Relaxed point defects in La2PdO4 (Cmce)

Each is one defect in a periodic cell, named by the atoms that it adds and removes. Nearby atoms may have rearranged, and its site needn't be the most stable one. Unless it was free, the lattice is the bulk crystal's, which may come from another functional.

O in place of one Pd atom (La24O49Pd11, charge -1, atomic moments summing to 0.9 μB), loosely relaxed in r2SCAN:
84
Lattice="0 0 11.4576 -6.4369 -8.5961 5.7288 6.4369 -8.5961 5.7288" pbc="T T T"
O 0.001 -1.587 1.703
Pd 0.004 -3.028 2.932
O 0.003 -4.725 4.062
O -3.182 -4.28 4.256
O 3.191 -4.285 4.27
O -0.016 -1.728 4.548
Pd 0.002 -5.828 5.715
La -1.962 -2.878 5.739
La 1.95 -2.884 5.736
O -0.018 -4.119 6.804
O 0 -9.703 6.869
O -3.243 -10.08 7.142
O -3.254 -7.222 7.113
O 3.269 -7.223 7.138
O 3.226 -4.354 7.134
O -3.255 -4.349 7.122
O 3.247 -10.08 7.161
O 0.009 -1.212 7.359
O 0.011 -6.913 7.456
La -4.514 -8.629 8.541
La -1.996 -5.736 8.545
Pd -0.002 -2.965 8.539
La -2.006 -11.472 8.579
La 1.99 -11.475 8.577
Pd 0.003 -8.609 8.595
La 4.522 -8.636 8.568
La 2.004 -5.752 8.575
O -0.021 -10.329 9.72
O 0 -4.646 9.725
O -3.252 -10.013 10.019
O 3.22 -10.013 10.029
O -3.225 -7.139 9.982
O 3.25 -7.139 10.009
O -3.18 -4.253 9.999
O 3.182 -4.252 10.016
O -0.012 -1.732 10.064
O 0.004 -13.129 10.275
O 0.02 -7.507 10.305
La 1.988 -14.357 11.335
La -1.977 -14.342 11.37
La -2.001 -8.625 11.435
Pd 0.002 -5.802 11.432
La -1.886 -2.83 11.447
La 1.871 -2.827 11.448
Pd 0.003 -11.433 11.451
La 2.014 -8.603 11.466
O 0.005 -9.723 12.566
O -0.021 -4.158 12.634
O -0.008 -16.511 12.662
O 0.016 -15.081 12.724
O -3.261 -10.074 12.893
O 3.266 -10.071 12.911
O -3.242 -7.228 12.861
O 3.277 -7.221 12.892
O -3.195 -4.342 12.86
O 3.173 -4.342 12.87
O 0.022 -6.931 13.15
O -0.012 -12.487 13.231
La -2.016 -11.45 14.32
La 2.004 -11.442 14.324
Pd 0.001 -8.633 14.302
La -1.967 -5.768 14.256
La 1.975 -5.778 14.28
Pd 0 -14.155 14.431
La -4.561 -8.605 14.356
La 4.575 -8.622 14.383
O -0.021 -10.32 15.448
O 0.014 -15.976 15.473
O -3.192 -7.151 15.703
O 3.222 -7.15 15.733
O -3.272 -9.983 15.759
O 3.253 -9.981 15.772
O 0.018 -7.533 16.029
O 0.005 -13.112 16.147
Pd 0.003 -17.178 17.151
La -1.991 -14.316 17.183
La 1.999 -14.325 17.164
Pd -0.002 -11.398 17.202
La -1.985 -8.615 17.165
La 1.991 -8.61 17.187
O 0.018 -15.463 18.291
O -0.017 -12.504 18.875
Pd 0.003 -14.268 19.965
O 0.018 -15.806 21.162

O in place of one Pd atom (La24O49Pd11, charge -3, atomic moments summing to 0.8 μB), loosely relaxed in r2SCAN:
84
Lattice="0 0 11.4576 -6.4369 -8.5961 5.7288 6.4369 -8.5961 5.7288" pbc="T T T"
O 0.016 -1.408 1.752
Pd 0.03 -2.945 2.952
O 0.088 -4.707 4.042
O -3.167 -4.282 4.353
O 0.098 -1.752 4.625
La 1.894 -8.597 5.73
O 4.865 -8.597 5.73
Pd 0.014 -5.812 5.716
La 2.053 -2.942 5.693
La -1.913 -2.864 5.773
O 0.099 -4.107 6.8
O -0.128 -9.687 6.893
O -3.286 -10.067 7.143
O 3.097 -7.189 7.146
O 3.082 -10.068 7.199
O -3.256 -7.224 7.169
O -3.203 -4.365 7.181
O -0.034 -1.177 7.417
O -0.022 -6.895 7.477
La 4.555 -8.567 8.382
La -1.943 -11.441 8.546
Pd 0.033 -2.958 8.532
La -4.553 -8.602 8.57
Pd 0.004 -8.587 8.619
La -1.966 -5.739 8.604
La 2.002 -5.713 8.571
La 2.023 -11.482 8.665
O 0.026 -10.317 9.74
O 0.048 -4.628 9.731
O -3.112 -12.889 9.977
O -3.192 -9.989 9.998
O 3.337 -9.983 10.037
O -3.225 -7.116 10.029
O 3.279 -7.113 9.985
O -3.103 -4.22 10.059
O 0.027 -1.74 10.054
O 0.041 -13.137 10.288
O 0.047 -7.478 10.343
La -1.864 -14.55 11.407
La 1.903 -2.841 11.434
La 1.908 -14.357 11.475
Pd 0.013 -11.444 11.454
Pd -6.414 -8.598 11.456
La -1.976 -8.599 11.454
La 2.091 -8.596 11.461
Pd 0.014 -5.752 11.46
La -1.869 -2.647 11.508
O 0.044 -9.718 12.571
O 0.034 -4.059 12.625
O 0.036 -15.457 12.862
O -3.108 -12.978 12.853
O -3.229 -10.081 12.879
O 3.275 -10.084 12.933
O -3.183 -7.208 12.912
O 3.346 -7.213 12.879
O -3.115 -4.307 12.936
O 0.042 -12.568 13.182
O 0.037 -6.879 13.173
La 2.026 -5.715 14.249
La -1.97 -11.459 14.305
La 1.998 -11.484 14.345
La -4.553 -8.589 14.336
Pd 0.004 -8.609 14.294
Pd 0.035 -14.238 14.382
La -1.939 -5.754 14.365
La 4.554 -8.632 14.537
O -0.033 -10.3 15.436
O -0.032 -16.018 15.497
O -3.2 -12.831 15.733
O -3.264 -9.973 15.739
O 3.085 -7.127 15.719
O 3.089 -10.007 15.77
O -3.282 -7.128 15.764
O -0.126 -7.506 16.019
O 0.107 -13.087 16.113
La -1.911 -14.328 17.143
La 2.057 -14.256 17.217
Pd 0.011 -11.382 17.197
La -2.026 -8.6 17.18
O 0.105 -15.444 18.289
O -3.172 -12.913 18.561
O 0.078 -12.486 18.871
Pd 0.03 -14.25 19.961
O 0.019 -15.788 21.161

La in place of one O atom (La25O47Pd12, charge +3), loosely relaxed in r2SCAN:
84
Lattice="0 0 11.4576 -6.4369 -8.5961 5.7288 6.4369 -8.5961 5.7288" pbc="T T T"
O 0.02 -1.304 1.567
Pd 0 -2.893 2.863
O -0.012 -4.474 4.131
O -0.004 -1.33 4.208
La -1.997 -2.904 5.741
Pd 0.001 -5.694 5.794
La 2.004 -2.901 5.752
Pd 0.007 -0.287 5.985
O 0.003 -9.749 6.83
O 0.005 -3.997 6.91
O -3.082 -10.135 7.099
O 3.081 -10.146 7.087
O 3.158 -7.257 7.149
O -3.163 -7.249 7.144
O -3.206 -4.357 7.197
O 3.206 -4.362 7.211
O 0.001 -6.82 7.473
O 0.002 -1.294 7.707
La 4.375 -8.857 8.342
La -4.365 -8.839 8.367
Pd 0 -8.57 8.527
La -2.052 -5.773 8.628
La 2.046 -5.777 8.63
La -1.929 -11.484 8.667
La 1.922 -11.489 8.656
Pd 0.003 -2.973 8.686
O 0.004 -10.255 9.609
O -0.006 -4.687 9.781
O -3.184 -10.012 10.007
O 3.189 -10.009 9.988
O -3.898 -7.117 10.004
O 3.971 -7.121 10.003
O -3.207 -12.883 10.107
O 3.199 -12.878 10.099
O -3.184 -4.269 10.099
O 3.172 -4.275 10.111
O -0.006 -13.131 10.31
O 0.013 -7.471 10.276
O -0.005 -1.728 10.318
La -2.007 -14.357 11.446
La 2.003 -14.354 11.442
Pd 0.002 -11.271 11.358
La -2.034 -8.562 11.446
La 2.041 -8.567 11.438
La -1.899 -2.87 11.443
Pd 0.001 -5.793 11.469
La 1.892 -2.857 11.458
Pd 0.002 -0.01 11.452
O 0.011 -9.565 12.476
O -0.007 -4.105 12.648
O -3.218 -10.038 12.872
O 3.231 -10.033 12.861
O -3.166 -7.14 12.902
O 3.16 -7.132 12.895
O -0.001 -15.846 13.005
O -0.001 -12.202 13.042
O -3.07 -4.269 13.02
O 3.05 -4.258 13.039
O -0.008 -6.876 13.191
Pd 0.004 -13.98 13.937
La 2.019 -11.415 14.341
La -4.454 -8.573 14.35
Pd 0 -8.577 14.275
La 4.459 -8.568 14.346
La -2.015 -11.423 14.357
La -1.881 -5.733 14.408
La 1.87 -5.738 14.416
O 0.003 -10.296 15.467
La -0.023 -15.698 15.703
O -3.251 -9.979 15.748
O 3.253 -9.976 15.736
O -3.219 -7.117 15.761
O 3.219 -7.119 15.76
O -0.006 -13.199 15.978
O -0.001 -7.372 15.981
La -1.903 -8.604 17.128
La 1.901 -8.608 17.119
Pd 0 -11.479 17.158
La -2.081 -14.078 17.478
La 2.08 -14.103 17.453
O -0.002 -15.52 18.337
O -0.017 -12.664 18.849
Pd 0.001 -14.32 20.07
O -0.002 -15.987 21.261

La in place of one Pd atom (La25O48Pd11, charge +1), loosely relaxed in r2SCAN:
84
Lattice="0 0 11.4576 -6.4369 -8.5961 5.7288 6.4369 -8.5961 5.7288" pbc="T T T"
O 0.115 -1.335 1.649
Pd 0.042 -2.904 2.894
O -0.05 -4.62 4.033
O 3.161 -4.239 4.349
O -0.123 -1.681 4.545
La 5.676 -8.596 5.729
Pd 0.026 -5.763 5.719
La -2.012 -2.918 5.701
La 1.893 -2.817 5.763
O 0.201 -9.74 6.893
O -0.089 -4.068 6.853
O 3.469 -10.058 7.126
O -3.181 -7.218 7.115
O 3.447 -7.239 7.144
O -3.142 -10.057 7.16
O 3.144 -4.305 7.193
O 0.054 -6.898 7.436
O 0.047 -1.198 7.396
La 1.969 -11.433 8.525
La -1.975 -5.753 8.549
La -1.989 -11.461 8.628
La -4.461 -8.574 8.552
Pd 0.033 -8.593 8.588
La 1.973 -5.748 8.602
Pd 0.021 -2.925 8.566
La 4.491 -8.629 8.815
O -0.01 -10.298 9.74
O -0.052 -4.602 9.752
O 3.18 -12.858 9.97
O -3.282 -9.984 10.037
O 3.133 -9.996 10.035
O -3.231 -7.124 9.994
O 3.193 -7.133 10.045
O 3.168 -4.254 10.043
O 0.087 -1.671 10.125
O 0.002 -13.125 10.276
O -0.052 -7.446 10.292
La 1.965 -14.357 11.41
Pd 0.029 -11.436 11.447
La -1.956 -3.088 11.406
La -1.955 -14.104 11.505
Pd -6.402 -8.597 11.455
La -2.012 -8.598 11.453
La 1.876 -8.595 11.457
Pd 0.026 -5.757 11.462
La 1.96 -2.839 11.499
O -0.052 -9.748 12.618
O 0 -4.068 12.633
O 0.096 -15.522 12.783
O 3.168 -12.939 12.866
O -3.233 -10.071 12.914
O 3.192 -10.062 12.867
O -3.275 -7.209 12.872
O 3.14 -7.199 12.876
O 3.177 -4.335 12.939
O -0.058 -12.594 13.155
O -0.003 -6.896 13.17
La 4.492 -8.57 14.099
Pd 0.026 -14.269 14.344
La 1.971 -11.446 14.312
Pd 0.032 -8.6 14.323
La -1.984 -5.734 14.282
La -1.977 -11.445 14.359
La -4.46 -8.614 14.353
La 1.971 -5.762 14.384
O 0.043 -15.996 15.514
O 0.049 -10.297 15.474
O 3.149 -12.89 15.715
O -3.138 -7.138 15.749
O -3.186 -9.976 15.793
O 3.438 -9.959 15.766
O 3.474 -7.139 15.787
O 0.199 -7.457 16.021
O -0.087 -13.126 16.057
La 1.896 -14.379 17.146
La -2.012 -14.274 17.209
Pd 0.023 -11.432 17.192
La -1.887 -8.598 17.184
La 2.074 -8.597 17.185
O -0.116 -15.51 18.363
O 3.162 -12.956 18.561
O -0.054 -12.575 18.877
Pd 0.042 -14.291 20.017
O 0.12 -15.858 21.265

Pd in place of one O atom (La24O47Pd13, charge +2), loosely relaxed in r2SCAN:
84
Lattice="0 0 11.4576 -6.4369 -8.5961 5.7288 6.4369 -8.5961 5.7288" pbc="T T T"
O -0.018 -1.16 1.699
Pd -0.037 -2.867 2.862
O -0.133 -4.539 4.043
O 3.122 -4.245 4.3
O 0.089 -1.663 4.554
Pd 6.316 -8.586 5.731
Pd 0.011 -5.715 5.721
La -1.963 -2.899 5.68
La 1.952 -2.864 5.826
Pd -3.921 -8.259 6.152
O -0.038 -4.039 6.921
O 0.226 -9.839 6.953
O 3.313 -10.068 7.106
O 3.137 -7.188 7.138
O -3.211 -4.486 7.158
O 3.224 -4.339 7.191
O -3.205 -9.911 7.29
O -0.228 -6.975 7.34
O 0.079 -1.159 7.452
La 1.978 -11.391 8.513
Pd 0.009 -8.597 8.604
La 4.454 -8.548 8.562
La 1.928 -5.716 8.588
Pd -0.025 -2.858 8.61
La -1.965 -11.474 8.672
La -1.925 -5.714 8.667
La -4.631 -8.76 8.886
O 0.045 -10.275 9.771
O -0.085 -4.555 9.769
O -3.277 -7.14 9.942
O 3.108 -12.811 10.02
O 3.263 -9.976 9.987
O 3.16 -7.106 9.99
O 3.16 -4.247 10.019
O -3.192 -10.018 10.147
O -0.165 -13.095 10.242
O -0.082 -7.403 10.274
O 0.143 -1.683 10.286
La -2.037 -14.318 11.43
La 1.751 -14.109 11.412
La 1.962 -8.623 11.398
La -1.892 -2.895 11.447
Pd -0.029 -11.421 11.457
La -1.979 -8.56 11.53
Pd 6.393 -8.588 11.502
Pd -0.006 -5.725 11.468
La 2.028 -2.833 11.497
O -0.136 -15.469 12.613
O -0.018 -9.733 12.596
O 0.113 -4.031 12.637
O 3.229 -10.119 12.837
O 3.136 -7.196 12.85
O -3.185 -4.344 12.884
O -3.203 -10.067 12.971
O -3.3 -7.204 12.954
O 0.115 -12.639 13.124
O -0.144 -6.878 13.143
La 4.477 -8.564 14.24
Pd -0.025 -14.325 14.319
La -1.923 -11.497 14.33
La 2.026 -11.477 14.32
Pd 0.069 -8.569 14.262
La 1.925 -5.71 14.303
La -4.462 -8.642 14.413
La -2.044 -5.726 14.382
O -0.084 -16 15.532
O 0.087 -10.249 15.521
O 3.342 -10.018 15.698
O 3.244 -7.119 15.692
O 3.23 -12.876 15.766
O -3.01 -9.992 15.797
O 0.182 -7.358 15.937
O -0.041 -13.171 16.017
O -3.264 -7.059 15.98
La -1.43 -8.76 17.037
La 2.106 -8.64 17.108
La -2.015 -14.329 17.164
La 1.946 -14.315 17.208
Pd 0.068 -11.515 17.191
O -0.086 -15.481 18.353
O -3.174 -12.88 18.639
O 0.036 -12.638 18.887
Pd -0.045 -14.328 20.036
O -0.032 -16.019 21.206

Pd in place of one O atom (La24O47Pd13, charge +4), loosely relaxed in r2SCAN:
84
Lattice="0 0 11.4576 -6.4369 -8.5961 5.7288 6.4369 -8.5961 5.7288" pbc="T T T"
O -0.121 -1.24 1.653
Pd -0.049 -2.919 2.889
O -0.232 -4.553 4.081
O 3.073 -4.246 4.287
O -0.085 -1.709 4.596
O -3.196 -7.146 5.033
La -2.02 -2.99 5.633
Pd 6.413 -8.57 5.734
Pd 0.032 -5.741 5.735
La 1.898 -2.887 5.818
O 0.13 -9.834 6.937
O -0.169 -4.074 6.994
O 3.226 -10.077 7.155
O -3.213 -9.284 7.163
Pd -3.218 -7.175 7.161
O 3.223 -7.206 7.158
O -3.218 -5.075 7.161
O 3.221 -4.324 7.157
O 0.164 -6.904 7.407
O 0.085 -1.123 7.471
La 1.888 -11.409 8.501
Pd 0.023 -8.571 8.583
La 4.418 -8.603 8.603
La 2.071 -5.734 8.625
Pd 0.042 -2.804 8.618
La -1.997 -11.47 8.687
La -4.845 -8.851 8.832
La -1.517 -5.562 8.769
O -3.251 -7.141 9.287
O -0.117 -10.226 9.768
O 0.33 -4.395 9.93
O 3.01 -12.889 9.99
O 3.173 -10.04 10.023
O -0.329 -12.991 10.115
O -3.323 -10.024 10.085
O 3.214 -7.139 10.066
O -3.003 -4.294 10.053
O -0.128 -7.348 10.261
O 0.132 -1.627 10.275
La 1.524 -14.15 11.279
La -2.069 -14.331 11.415
Pd -0.041 -11.4 11.427
La -1.961 -8.652 11.427
La 2.002 -2.875 11.359
La 1.994 -8.636 11.453
Pd 6.373 -8.584 11.516
Pd 0.056 -5.721 11.526
La -1.878 -2.817 11.538
O -0.149 -15.495 12.635
O -0.079 -9.717 12.574
O 0.108 -4.042 12.675
O 3.219 -10.267 12.885
O -3.221 -10.061 12.889
O -3.216 -7.224 12.892
O 3.219 -7.213 12.885
O -3.213 -4.369 12.884
O 0.162 -12.665 13.057
O -0.112 -6.869 13.184
La -1.895 -11.481 14.231
Pd -0.031 -14.335 14.312
Pd 0.07 -8.583 14.26
La 4.447 -8.633 14.315
La 1.94 -5.72 14.297
La 2.025 -11.588 14.409
La -4.477 -8.649 14.357
La -2.043 -5.731 14.379
O 0.087 -10.304 15.448
O -0.108 -15.988 15.549
O -3.11 -10.023 15.693
O 3.271 -10.042 15.747
O 3.226 -7.14 15.704
O -3.071 -12.846 15.758
O 0.235 -13.148 15.969
O 0.115 -7.392 15.955
La -1.587 -8.851 16.941
La 2.051 -14.328 17.12
La -1.933 -14.318 17.205
Pd 0.053 -11.511 17.156
La 2.029 -8.603 17.17
O 0.119 -15.463 18.319
O -3.214 -12.787 18.615
O -0.093 -12.633 18.829
Pd -0.052 -14.315 19.975
O 0.118 -15.944 21.24

Pd in place of one O atom (La24O47Pd13, charge +3, atomic moments summing to 0.9 μB), loosely relaxed in r2SCAN:
84
Lattice="0 0 11.4576 -6.4369 -8.5961 5.7288 6.4369 -8.5961 5.7288" pbc="T T T"
O -0.029 -1.17 1.7
Pd -0.046 -2.872 2.875
O -0.14 -4.537 4.056
O 3.137 -4.25 4.319
O 0.1 -1.657 4.547
Pd 6.304 -8.585 5.733
Pd 0.019 -5.705 5.724
La -1.964 -2.904 5.696
La 1.955 -2.869 5.832
Pd -3.897 -8.456 5.914
O -0.033 -4.051 6.934
O 0.257 -9.853 6.97
O 3.32 -10.062 7.123
O 3.183 -7.174 7.159
O -3.222 -4.512 7.155
O -3.274 -9.917 7.26
O -0.262 -7.012 7.31
O 0.056 -1.175 7.435
La 1.968 -11.389 8.52
Pd 0.021 -8.598 8.616
La 4.458 -8.558 8.596
La 1.959 -5.711 8.597
Pd -0.026 -2.857 8.616
La -1.982 -11.483 8.671
La -1.897 -5.686 8.682
La -4.648 -8.766 8.87
O 0.025 -10.276 9.772
O -0.043 -4.55 9.788
O -3.272 -7.143 9.889
O 3.124 -12.819 10.012
O 3.26 -9.984 10.002
O 3.17 -7.095 10.012
O -3.201 -4.276 10.031
O -3.212 -10.019 10.133
O -0.146 -13.082 10.242
O -0.08 -7.406 10.276
O 0.104 -1.679 10.29
La 1.755 -14.107 11.381
La 1.97 -8.62 11.412
La -2.006 -14.302 11.454
Pd -0.027 -11.414 11.463
La -1.972 -8.566 11.5
Pd 6.382 -8.588 11.493
Pd 0.002 -5.737 11.473
La -1.906 -2.893 11.458
La 1.954 -2.903 11.505
O -0.015 -15.473 12.623
O -0.029 -9.724 12.594
O 0.06 -4.053 12.655
O 3.22 -10.13 12.849
O -3.195 -12.919 12.938
O -3.29 -7.195 12.909
O 3.143 -7.198 12.871
O -3.213 -4.343 12.876
O -3.205 -10.058 12.987
O 0.055 -12.61 13.148
O -0.141 -6.884 13.144
La 4.476 -8.574 14.249
Pd -0.02 -14.317 14.319
La -1.934 -11.472 14.349
La 2.019 -11.481 14.32
La -4.513 -8.598 14.316
Pd 0.077 -8.569 14.251
La -2.042 -5.71 14.343
La 1.931 -5.728 14.336
O -0.065 -15.992 15.532
O 0.048 -10.226 15.543
O 3.324 -10.018 15.707
O 3.282 -7.114 15.715
O -3.266 -12.816 15.759
O -3.084 -9.886 15.883
O 0.237 -7.337 15.915
O -3.311 -7.067 15.942
O -0.056 -13.169 16.021
La -1.308 -8.724 17.056
La 2.148 -8.619 17.131
La -2.005 -14.326 17.188
La 1.941 -14.32 17.174
Pd 0.07 -11.522 17.195
O -0.054 -15.489 18.362
O -3.203 -12.886 18.648
O -0.004 -12.632 18.888
Pd -0.047 -14.324 20.035
O -0.024 -16.007 21.218

Pd in place of one La atom (La23O48Pd13, charge -1), loosely relaxed in r2SCAN:
84
Lattice="0 0 11.4576 -6.4369 -8.5961 5.7288 6.4369 -8.5961 5.7288" pbc="T T T"
O -0.007 -1.158 1.71
Pd -0.017 -2.863 2.861
O -0.094 -4.545 4.04
O -0.015 -1.701 4.568
Pd -6.428 -8.596 5.729
La 1.945 -8.596 5.728
Pd -0.031 -5.773 5.73
La -1.981 -2.882 5.698
La 1.957 -2.875 5.747
O -0.031 -4.046 6.896
O -3.232 -10.05 7.134
O 0.345 -9.931 7.068
O 3.279 -10.075 7.165
O -3.234 -7.203 7.179
O 3.229 -7.2 7.166
O -3.199 -4.362 7.154
O 0.119 -6.894 7.429
O 0.002 -1.169 7.423
La -1.987 -11.443 8.576
La 1.921 -11.432 8.554
La -4.511 -8.591 8.617
Pd -0.028 -8.591 8.554
La 4.461 -8.595 8.594
La -1.931 -5.773 8.57
La 1.992 -5.717 8.59
Pd -0.024 -2.875 8.584
O 0.028 -4.574 9.746
O -0.09 -10.284 9.782
O 3.181 -12.868 10.027
O -3.246 -12.847 10.027
O -3.263 -9.985 10.023
O 3.174 -9.984 10.016
O -3.235 -7.12 10.016
O 3.206 -7.115 10.043
O -3.192 -4.277 10.014
O -0.006 -13.162 10.294
O -0.066 -7.42 10.277
O -0.022 -1.709 10.286
La 1.932 -2.892 11.444
La -1.963 -14.322 11.457
La 1.935 -14.301 11.472
Pd -0.026 -11.458 11.461
La -1.98 -8.595 11.458
La 1.938 -8.596 11.458
Pd 6.412 -8.596 11.458
Pd -0.027 -5.733 11.454
La -1.964 -2.866 11.458
O -0.017 -15.483 12.628
O -0.063 -9.77 12.637
O -0.008 -4.028 12.621
O -3.19 -12.915 12.904
O -3.231 -10.072 12.898
O 3.206 -10.078 12.872
O -3.262 -7.204 12.892
O 3.175 -7.208 12.898
O -3.247 -4.344 12.889
O 3.178 -4.323 12.89
O -0.087 -6.905 13.136
O 0.03 -12.619 13.167
Pd -0.024 -14.317 14.331
La 1.991 -11.475 14.326
La -1.93 -11.421 14.347
La -4.505 -8.601 14.296
La 4.461 -8.597 14.321
La -1.987 -5.749 14.339
Pd -0.029 -8.599 14.361
La 1.924 -5.762 14.363
O -0.001 -16.022 15.493
O 0.119 -10.298 15.484
O -3.235 -9.992 15.736
O 3.229 -9.992 15.748
O -3.202 -12.83 15.762
O -3.233 -7.142 15.782
O 3.281 -7.117 15.752
O 0.344 -7.263 15.851
O -0.039 -13.144 16.018
La -1.984 -14.308 17.218
La 1.955 -14.318 17.171
Pd -0.03 -11.417 17.185
Pd -3.149 -8.598 17.186
O -0.016 -15.49 18.348
O -0.096 -12.648 18.874
Pd -0.016 -14.329 20.055
O -0.005 -16.034 21.204
